Relaxed structures: Cmcm ZrSi2(010) on F-43m InAs(110)

6 cells of ZrSi2(010) on 3 of InAs(110), with [100] along [1-1-2]; the film is strained by +1.2% and −4.1% in the plane and +1.2% along its normal. The learned potential PET-MAD placed the film on the substrate, for up to three pairs of terminations. DFT then relaxed up to 6 Å on each side of the interface, with the rest of the substrate held and the rest of the film rigid, and the same atoms of each slab alone.

The interface (33 As, 33 In, 48 Si and 24 Zr atoms), relaxed in r2SCAN+rVV10:
138
Lattice="4.3047 6.0877 0 -8.6093 6.0877 0 0 0 50.4" pbc="T T F"
As -2.147 1.722 6.766
As -6.452 7.81 6.766
As -2.147 7.81 6.766
In 0.003 0.433 7.498
In -4.302 6.521 7.498
In 0.003 6.521 7.498
In -2.143 3.034 9.077
In -6.447 9.122 9.077
In -2.143 9.122 9.077
As -4.296 4.554 9.2
As 0.009 4.554 9.2
As -4.296 10.642 9.2
As -2.148 1.553 11.293
As -6.453 7.641 11.293
As -2.148 7.641 11.293
In 0.003 0.021 11.352
In -4.301 6.109 11.352
In 0.003 6.109 11.352
In -2.152 3.044 13.469
In 2.152 3.044 13.469
As -4.305 4.566 13.469
As 0 4.566 13.469
In -2.152 9.132 13.469
As -4.305 10.653 13.469
In 0 0 15.621
As -2.152 1.522 15.621
In -4.305 6.088 15.621
In 0 6.088 15.621
As -6.457 7.61 15.621
As -2.152 7.61 15.621
In -2.152 3.044 17.774
In 2.152 3.044 17.774
As -4.305 4.566 17.774
As 0 4.566 17.774
In -2.152 9.132 17.774
As -4.305 10.653 17.774
In 0 0 19.926
As -2.152 1.522 19.926
In -4.305 6.088 19.926
In 0 6.088 19.926
As -6.457 7.61 19.926
As -2.152 7.61 19.926
In -2.152 3.044 22.078
In 2.152 3.044 22.078
As -4.305 4.566 22.078
As 0 4.566 22.078
In -2.152 9.132 22.078
As -4.305 10.653 22.078
As -2.153 7.497 24.142
In -8.591 6.107 24.208
In -4.375 6.089 24.202
In 0.094 6.132 24.174
As -2.087 1.587 24.262
As -6.478 7.658 24.295
As -4.381 4.468 26.234
In -2.171 8.933 26.302
As -4.338 10.509 26.255
In -2.07 3.21 26.364
As 0.091 4.727 26.368
In 2.07 2.942 26.594
In 0.187 6.268 28.511
In -3.383 11.184 28.537
In -4.286 5.581 28.613
As -2.545 7.628 28.627
As -2.315 2.168 28.735
As -6.676 8.316 29.244
Zr -0.556 1.683 30.836
Zr -4.198 8.697 30.814
Zr -3.415 3.615 30.89
Zr -6.317 5.809 30.911
Zr 1.542 4.616 30.951
Zr -1.343 6.727 30.985
Si -1.654 9.305 31.536
Si -4.546 11.279 31.461
Si -3.822 6.182 31.63
Si 1.209 7.183 31.59
Si -0.951 4.181 31.686
Si -6.682 8.26 31.827
Si 2.673 6.189 33.144
Si -0.224 8.254 33.142
Si -3.117 10.294 33.105
Si 0.471 3.189 33.299
Si -2.393 5.197 33.251
Si -5.213 7.222 33.271
Zr -2.032 2.64 34.047
Zr -4.908 4.678 34.038
Zr 0.141 5.727 34.045
Zr -2.73 7.763 34.038
Zr -7.76 6.716 34.058
Zr -5.596 9.772 34.061
Si -0.584 1.651 36.226
Si -3.454 3.68 36.226
Si -0.942 4.188 36.19
Si 1.568 4.695 36.226
Si -6.324 5.709 36.226
Si -3.812 6.217 36.19
Si -1.302 6.724 36.226
Si 1.211 7.232 36.19
Si -6.681 8.246 36.19
Si -4.172 8.753 36.226
Si -1.659 9.261 36.19
Si -4.529 11.29 36.19
Zr 0.49 3.173 38.364
Zr -2.38 5.202 38.364
Zr 2.642 6.217 38.364
Zr -5.249 7.231 38.364
Zr -0.227 8.246 38.364
Zr -3.097 10.275 38.364
Si -2.021 2.665 39.172
Si -4.89 4.694 39.172
Si 0.132 5.709 39.172
Si -7.76 6.724 39.172
Si -2.738 7.738 39.172
Si -5.608 9.767 39.172
Si -0.585 1.649 40.761
Si -3.454 3.678 40.761
Si 1.568 4.693 40.761
Si -6.324 5.707 40.761
Si -1.302 6.722 40.761
Si -4.172 8.751 40.761
Zr -0.942 4.185 41.493
Zr -3.812 6.214 41.493
Zr 1.21 7.229 41.493
Zr -6.682 8.243 41.493
Zr -1.66 9.258 41.493
Zr -4.53 11.287 41.493
Si -2.012 2.662 43.676
Si 0.493 3.175 43.706
Si -4.882 4.691 43.676
Si -2.376 5.204 43.706
Si 0.14 5.706 43.676
Si 2.646 6.219 43.706
Si -7.752 6.721 43.676
Si -5.246 7.234 43.706
Si -2.73 7.735 43.676
Si -0.224 8.248 43.706
Si -5.599 9.765 43.676
Si -3.094 10.277 43.706

The strained slab of Cmcm ZrSi2(010) alone (48 Si and 24 Zr atoms), relaxed in r2SCAN+rVV10:
72
Lattice="4.3047 6.0877 0 -8.6093 6.0877 0 0 0 25.6" pbc="T T F"
Zr -0.565 1.625 6.443
Zr -3.434 3.655 6.443
Zr 1.587 4.67 6.443
Zr -6.305 5.684 6.443
Zr -1.283 6.698 6.443
Zr -4.152 8.728 6.443
Si -0.923 4.162 6.891
Si -3.794 6.192 6.89
Si 1.228 7.206 6.887
Si -6.663 8.221 6.885
Si -1.641 9.235 6.888
Si -4.511 11.265 6.892
Si 0.512 3.147 8.552
Si -2.36 5.178 8.553
Si 2.662 6.193 8.553
Si -5.23 7.207 8.552
Si -0.206 8.221 8.552
Si -3.076 10.25 8.553
Zr -2 2.641 9.451
Zr -4.87 4.67 9.451
Zr 0.151 5.684 9.451
Zr -7.741 6.699 9.451
Zr -2.718 7.714 9.451
Zr -5.587 9.744 9.451
Si -0.566 1.626 11.614
Si -3.436 3.655 11.614
Si -0.923 4.163 11.579
Si 1.586 4.67 11.614
Si -6.306 5.684 11.614
Si -3.793 6.192 11.579
Si -1.283 6.699 11.614
Si 1.229 7.207 11.579
Si -6.663 8.222 11.579
Si -4.153 8.728 11.614
Si -1.641 9.236 11.579
Si -4.511 11.265 11.579
Zr 0.509 3.148 13.752
Zr -2.361 5.177 13.752
Zr 2.661 6.192 13.752
Zr -5.231 7.206 13.752
Zr -0.209 8.221 13.752
Zr -3.079 10.25 13.752
Si -2.002 2.64 14.56
Si -4.872 4.67 14.56
Si 0.15 5.684 14.56
Si -7.742 6.699 14.56
Si -2.72 7.713 14.56
Si -5.589 9.742 14.56
Si -0.566 1.624 16.149
Si -3.436 3.653 16.149
Si 1.586 4.668 16.149
Si -6.306 5.683 16.149
Si -1.284 6.697 16.149
Si -4.153 8.726 16.149
Zr -0.924 4.16 16.881
Zr -3.794 6.189 16.881
Zr 1.228 7.204 16.881
Zr -6.664 8.218 16.881
Zr -1.642 9.233 16.881
Zr -4.511 11.262 16.881
Si -1.994 2.637 19.064
Si 0.512 3.15 19.095
Si -4.864 4.667 19.064
Si -2.358 5.179 19.095
Si 0.159 5.681 19.064
Si 2.664 6.194 19.095
Si -7.733 6.696 19.064
Si -5.228 7.209 19.095
Si -2.711 7.71 19.064
Si -0.206 8.223 19.095
Si -5.581 9.74 19.064
Si -3.075 10.252 19.095

The interface (33 As, 33 In, 48 Si and 24 Zr atoms), relaxed in r2SCAN+rVV10:
138
Lattice="4.3047 6.0877 0 -8.6093 6.0877 0 0 0 50.4" pbc="T T F"
As -2.147 1.722 6.685
As -6.452 7.81 6.685
As -2.147 7.81 6.685
In 0.003 0.433 7.417
In -4.302 6.521 7.417
In 0.003 6.521 7.417
In -2.143 3.034 8.996
In -6.447 9.122 8.996
In -2.143 9.122 8.996
As -4.296 4.554 9.119
As 0.009 4.554 9.119
As -4.296 10.642 9.119
As -2.148 1.553 11.212
As -6.453 7.641 11.212
As -2.148 7.641 11.212
In 0.003 0.021 11.271
In -4.301 6.109 11.271
In 0.003 6.109 11.271
In -2.152 3.044 13.388
In 2.152 3.044 13.388
As -4.305 4.566 13.388
As 0 4.566 13.388
In -2.152 9.132 13.388
As -4.305 10.653 13.388
In 0 0 15.54
As -2.152 1.522 15.54
In -4.305 6.088 15.54
In 0 6.088 15.54
As -6.457 7.61 15.54
As -2.152 7.61 15.54
In -2.152 3.044 17.693
In 2.152 3.044 17.693
As -4.305 4.566 17.693
As 0 4.566 17.693
In -2.152 9.132 17.693
As -4.305 10.653 17.693
In 0 0 19.845
As -2.152 1.522 19.845
In -4.305 6.088 19.845
In 0 6.088 19.845
As -6.457 7.61 19.845
As -2.152 7.61 19.845
In -2.152 3.044 21.997
In 2.152 3.044 21.997
As -4.305 4.566 21.997
As 0 4.566 21.997
In -2.152 9.132 21.997
As -4.305 10.653 21.997
In 0.007 0.053 24.1
In -4.26 6.151 24.088
As 2.096 7.536 24.112
In -0.067 6.042 24.164
As -6.428 7.629 24.166
As -2.133 7.672 24.195
As -0.102 4.347 26.195
As -4.223 4.618 26.206
In -2.283 2.831 26.345
In -6.418 9.164 26.333
In -2.159 9.336 26.266
As -4.334 10.809 26.291
In -0.398 5.38 28.542
In -8.197 6.005 28.543
In -4.019 5.502 28.653
As 1.504 7.606 28.736
As -2.114 8.617 28.816
As -6.324 8.577 28.959
Si -0.057 8.877 30.03
Si -2.587 10.582 30.239
Si 0.814 3.673 30.387
Si 2.988 6.684 30.382
Si -4.837 7.63 30.52
Si -2.01 5.673 30.563
Zr -7.395 7.178 31.33
Zr -1.686 3.086 31.382
Zr -4.501 5.156 31.438
Zr 0.509 6.191 31.404
Zr -5.249 10.194 31.364
Zr -2.373 8.18 31.472
Si -0.224 2.095 33.529
Si -0.572 4.629 33.504
Si 1.937 5.14 33.548
Si -3.448 6.664 33.545
Si 1.576 7.686 33.499
Si -6.313 8.695 33.493
Si -1.292 9.704 33.542
Si -4.171 11.73 33.481
Si -3.079 4.115 33.574
Si -5.985 6.16 33.558
Si -0.925 7.154 33.582
Si -3.828 9.215 33.574
Zr 0.854 3.616 35.725
Zr -2.015 5.645 35.725
Zr 3.007 6.66 35.725
Zr -4.885 7.675 35.725
Zr 0.137 8.689 35.725
Zr -2.733 10.718 35.725
Si -1.656 3.108 36.534
Si -4.526 5.138 36.534
Si 0.496 6.152 36.534
Si -7.396 7.167 36.534
Si -2.374 8.182 36.534
Si -5.244 10.211 36.534
Si -0.22 2.096 38.101
Si -3.09 4.125 38.101
Si 1.932 5.14 38.101
Si -5.96 6.154 38.101
Si -0.937 7.169 38.101
Si -3.807 9.198 38.101
Zr -0.579 4.632 38.91
Zr -3.448 6.661 38.91
Zr 1.574 7.676 38.91
Zr -6.318 8.691 38.91
Zr -1.296 9.705 38.91
Zr -4.166 11.734 38.91
Si -1.655 3.111 41.036
Si -4.524 5.141 41.036
Si 0.498 6.155 41.036
Si -7.394 7.17 41.036
Si -2.372 8.185 41.036
Si -5.242 10.214 41.036
Si 0.857 3.617 41.091
Si -2.013 5.646 41.091
Si 3.009 6.661 41.091
Si -4.883 7.676 41.091
Si 0.139 8.69 41.091
Si -2.731 10.72 41.091
Zr -0.224 2.093 43.179
Zr -3.093 4.123 43.179
Zr 1.929 5.137 43.179
Zr -5.963 6.152 43.179
Zr -0.941 7.166 43.179
Zr -3.811 9.196 43.179
Si -0.583 4.63 43.824
Si -3.453 6.659 43.824
Si 1.569 7.674 43.824
Si -6.323 8.688 43.824
Si -1.301 9.703 43.824
Si -4.171 11.732 43.824

The strained slab of Cmcm ZrSi2(010) alone (48 Si and 24 Zr atoms), relaxed in r2SCAN+rVV10:
72
Lattice="4.3047 6.0877 0 -8.6093 6.0877 0 0 0 26.88" pbc="T T F"
Si 0.693 3.447 6.962
Si -2.177 5.476 6.962
Si 2.845 6.491 6.962
Si -5.046 7.505 6.962
Si -0.024 8.52 6.962
Si -2.894 10.549 6.962
Zr -1.818 2.939 7.546
Zr -4.688 4.968 7.546
Zr 0.335 5.983 7.546
Zr -7.557 6.998 7.546
Zr -2.535 8.012 7.546
Zr -5.405 10.042 7.546
Si -0.383 1.925 9.706
Si -3.253 3.954 9.706
Si -0.742 4.462 9.659
Si 1.769 4.968 9.706
Si -6.123 5.983 9.706
Si -3.612 6.491 9.659
Si -1.101 6.998 9.706
Si 1.41 7.505 9.659
Si -6.482 8.52 9.659
Si -3.971 9.027 9.706
Si -1.46 9.535 9.659
Si -4.33 11.564 9.659
Zr 0.692 3.447 11.847
Zr -2.178 5.476 11.847
Zr 2.844 6.491 11.847
Zr -5.048 7.505 11.847
Zr -0.026 8.52 11.847
Zr -2.896 10.549 11.847
Si -1.819 2.939 12.655
Si -4.689 4.968 12.655
Si 0.333 5.983 12.655
Si -7.559 6.998 12.655
Si -2.537 8.012 12.655
Si -5.406 10.042 12.655
Si -0.383 1.927 14.223
Si -3.252 3.956 14.223
Si 1.77 4.971 14.223
Si -6.122 5.985 14.223
Si -1.1 7 14.223
Si -3.97 9.029 14.223
Zr -0.741 4.463 15.032
Zr -3.611 6.492 15.032
Zr 1.411 7.507 15.032
Zr -6.481 8.521 15.032
Zr -1.459 9.536 15.032
Zr -4.329 11.565 15.032
Si -1.817 2.942 17.158
Si 0.694 3.448 17.213
Si -4.687 4.972 17.158
Si -2.176 5.477 17.213
Si 0.335 5.986 17.158
Si 2.846 6.492 17.213
Si -7.557 7.001 17.158
Si -5.046 7.507 17.213
Si -2.535 8.015 17.158
Si -0.024 8.521 17.213
Si -5.404 10.045 17.158
Si -2.893 10.55 17.213
Zr -0.386 1.924 19.301
Zr -3.256 3.953 19.301
Zr 1.766 4.968 19.301
Zr -6.126 5.983 19.301
Zr -1.104 6.997 19.301
Zr -3.974 9.027 19.301
Si -0.746 4.461 19.945
Si -3.616 6.49 19.945
Si 1.406 7.504 19.945
Si -6.486 8.519 19.945
Si -1.464 9.534 19.945
Si -4.333 11.563 19.945

The interface (33 As, 33 In, 48 Si and 24 Zr atoms), relaxed in r2SCAN+rVV10:
138
Lattice="4.3047 6.0877 0 -8.6093 6.0877 0 0 0 50.4" pbc="T T F"
As -2.147 1.722 6.895
As -6.452 7.81 6.895
As -2.147 7.81 6.895
In 0.003 0.433 7.627
In -4.302 6.521 7.627
In 0.003 6.521 7.627
In -2.143 3.034 9.206
In -6.447 9.122 9.206
In -2.143 9.122 9.206
As -4.296 4.554 9.329
As 0.009 4.554 9.329
As -4.296 10.642 9.329
As -2.148 1.553 11.422
As -6.453 7.641 11.422
As -2.148 7.641 11.422
In 0.003 0.021 11.481
In -4.301 6.109 11.481
In 0.003 6.109 11.481
In -2.152 3.044 13.598
In 2.152 3.044 13.598
As -4.305 4.566 13.598
As 0 4.566 13.598
In -2.152 9.132 13.598
As -4.305 10.653 13.598
In 0 0 15.75
As -2.152 1.522 15.75
In -4.305 6.088 15.75
In 0 6.088 15.75
As -6.457 7.61 15.75
As -2.152 7.61 15.75
In -2.152 3.044 17.903
In 2.152 3.044 17.903
As -4.305 4.566 17.903
As 0 4.566 17.903
In -2.152 9.132 17.903
As -4.305 10.653 17.903
In 0 0 20.055
As -2.152 1.522 20.055
In -4.305 6.088 20.055
In 0 6.088 20.055
As -6.457 7.61 20.055
As -2.152 7.61 20.055
In -2.152 3.044 22.207
In 2.152 3.044 22.207
As -4.305 4.566 22.207
As 0 4.566 22.207
In -2.152 9.132 22.207
As -4.305 10.653 22.207
In -0.028 0.109 24.284
In 0.006 6.103 24.325
As -2.169 7.551 24.286
As -2.189 1.587 24.409
In -4.342 6.075 24.361
As -6.462 7.659 24.427
As -4.295 10.615 26.308
In -2.21 9.087 26.385
As -4.357 4.489 26.473
As -0.096 4.628 26.49
In 2.073 3.188 26.558
In -2.154 3.026 26.658
In -4.474 6.034 28.547
As 2.42 7.259 28.531
As -2.289 7.586 28.505
In 0.006 6.045 28.702
In -4.196 11.541 28.709
As -6.332 7.992 28.902
Si -2.503 8.661 30.715
Si -1.546 1.393 30.893
Si 0.924 1.794 30.94
Si -4.375 3.219 30.913
Si -4.999 8.625 30.869
Si -1.921 3.858 31.001
Si 0.536 4.363 30.963
Si 2.957 4.853 31.03
Si -7.198 5.376 30.99
Si -4.755 5.655 31.078
Si -2.238 6.208 31.179
Si 0.106 6.84 31.27
Zr -0.121 0.165 33.121
Zr 2.029 3.241 33.142
Zr -3.744 7.278 33.133
Zr -2.988 2.236 33.206
Zr -5.861 4.217 33.152
Zr -0.823 5.245 33.316
Si -0.471 2.699 33.976
Si -3.369 4.759 33.986
Si 1.689 5.777 33.979
Si -6.235 6.77 33.976
Si -1.216 7.791 33.979
Si -4.078 9.819 33.982
Si 0.946 1.709 35.553
Si -1.924 3.738 35.553
Si 3.098 4.753 35.553
Si -4.794 5.767 35.553
Si 0.229 6.782 35.553
Si -2.641 8.811 35.553
Zr -1.565 1.201 36.362
Zr -4.435 3.231 36.362
Zr 0.587 4.245 36.362
Zr -7.304 5.26 36.362
Zr -2.282 6.274 36.362
Zr -5.152 8.304 36.362
Si -0.13 0.185 38.535
Si -3 2.215 38.535
Si -0.488 2.723 38.5
Si 2.022 3.229 38.535
Si -5.87 4.244 38.535
Si -3.357 4.752 38.5
Si -0.848 5.259 38.535
Si 1.665 5.766 38.5
Si -6.227 6.781 38.5
Si -3.717 7.288 38.535
Si -1.205 7.796 38.5
Si -4.075 9.825 38.5
Zr 0.944 1.707 40.645
Zr -1.926 3.736 40.645
Zr 3.096 4.751 40.645
Zr -4.796 5.765 40.645
Zr 0.226 6.78 40.645
Zr -2.644 8.809 40.645
Si -1.567 1.199 41.567
Si -4.437 3.228 41.567
Si 0.585 4.243 41.567
Si -7.307 5.257 41.567
Si -2.285 6.272 41.567
Si -5.155 8.301 41.567
Si -0.136 0.184 43.288
Si -3.006 2.213 43.288
Si 2.016 3.228 43.288
Si -5.876 4.243 43.288
Si -0.854 5.257 43.288
Si -3.723 7.287 43.288
Zr -0.494 2.722 43.607
Zr -3.364 4.751 43.607
Zr 1.658 5.766 43.607
Zr -6.234 6.78 43.607
Zr -1.212 7.795 43.607
Zr -4.081 9.824 43.607

The strained slab of Cmcm ZrSi2(010) alone (48 Si and 24 Zr atoms), relaxed in r2SCAN+rVV10:
72
Lattice="4.3047 6.0877 0 -8.6093 6.0877 0 0 0 25.6" pbc="T T F"
Si -1.609 1.284 6.482
Si 0.902 1.791 6.486
Si -4.478 3.313 6.482
Si -1.967 3.82 6.486
Si 0.544 4.328 6.482
Si 3.055 4.835 6.486
Si -7.348 5.343 6.482
Si -4.837 5.85 6.486
Si -2.326 6.357 6.482
Si 0.185 6.864 6.486
Si -5.196 8.386 6.482
Si -2.685 8.893 6.486
Zr -0.175 0.269 8.77
Zr -3.045 2.298 8.77
Zr 1.978 3.313 8.77
Zr -5.914 4.327 8.77
Zr -0.892 5.342 8.77
Zr -3.762 7.371 8.77
Si -0.534 2.805 9.432
Si -3.403 4.835 9.432
Si 1.619 5.849 9.432
Si -6.273 6.864 9.432
Si -1.251 7.878 9.432
Si -4.121 9.908 9.432
Si 0.9 1.792 11.042
Si -1.97 3.821 11.042
Si 3.052 4.835 11.042
Si -4.84 5.85 11.042
Si 0.183 6.865 11.042
Si -2.687 8.894 11.042
Zr -1.611 1.284 11.851
Zr -4.481 3.313 11.851
Zr 0.541 4.328 11.851
Zr -7.351 5.342 11.851
Zr -2.329 6.357 11.851
Zr -5.198 8.386 11.851
Si -0.176 0.268 14.025
Si -3.046 2.297 14.025
Si -0.534 2.805 13.989
Si 1.976 3.312 14.025
Si -5.916 4.327 14.025
Si -3.404 4.834 13.989
Si -0.894 5.341 14.025
Si 1.619 5.849 13.989
Si -6.273 6.864 13.989
Si -3.764 7.37 14.025
Si -1.251 7.878 13.989
Si -4.121 9.908 13.989
Zr 0.897 1.789 16.134
Zr -1.972 3.819 16.134
Zr 3.05 4.833 16.134
Zr -4.842 5.848 16.134
Zr 0.18 6.862 16.134
Zr -2.69 8.892 16.134
Si -1.613 1.282 17.056
Si -4.483 3.311 17.056
Si 0.539 4.325 17.056
Si -7.353 5.34 17.056
Si -2.331 6.355 17.056
Si -5.201 8.384 17.056
Si -0.182 0.267 18.777
Si -3.052 2.296 18.777
Si 1.97 3.311 18.777
Si -5.922 4.325 18.777
Si -0.9 5.34 18.777
Si -3.769 7.369 18.777
Zr -0.54 2.805 19.096
Zr -3.41 4.834 19.096
Zr 1.612 5.848 19.096
Zr -6.28 6.863 19.096
Zr -1.258 7.878 19.096
Zr -4.128 9.907 19.096
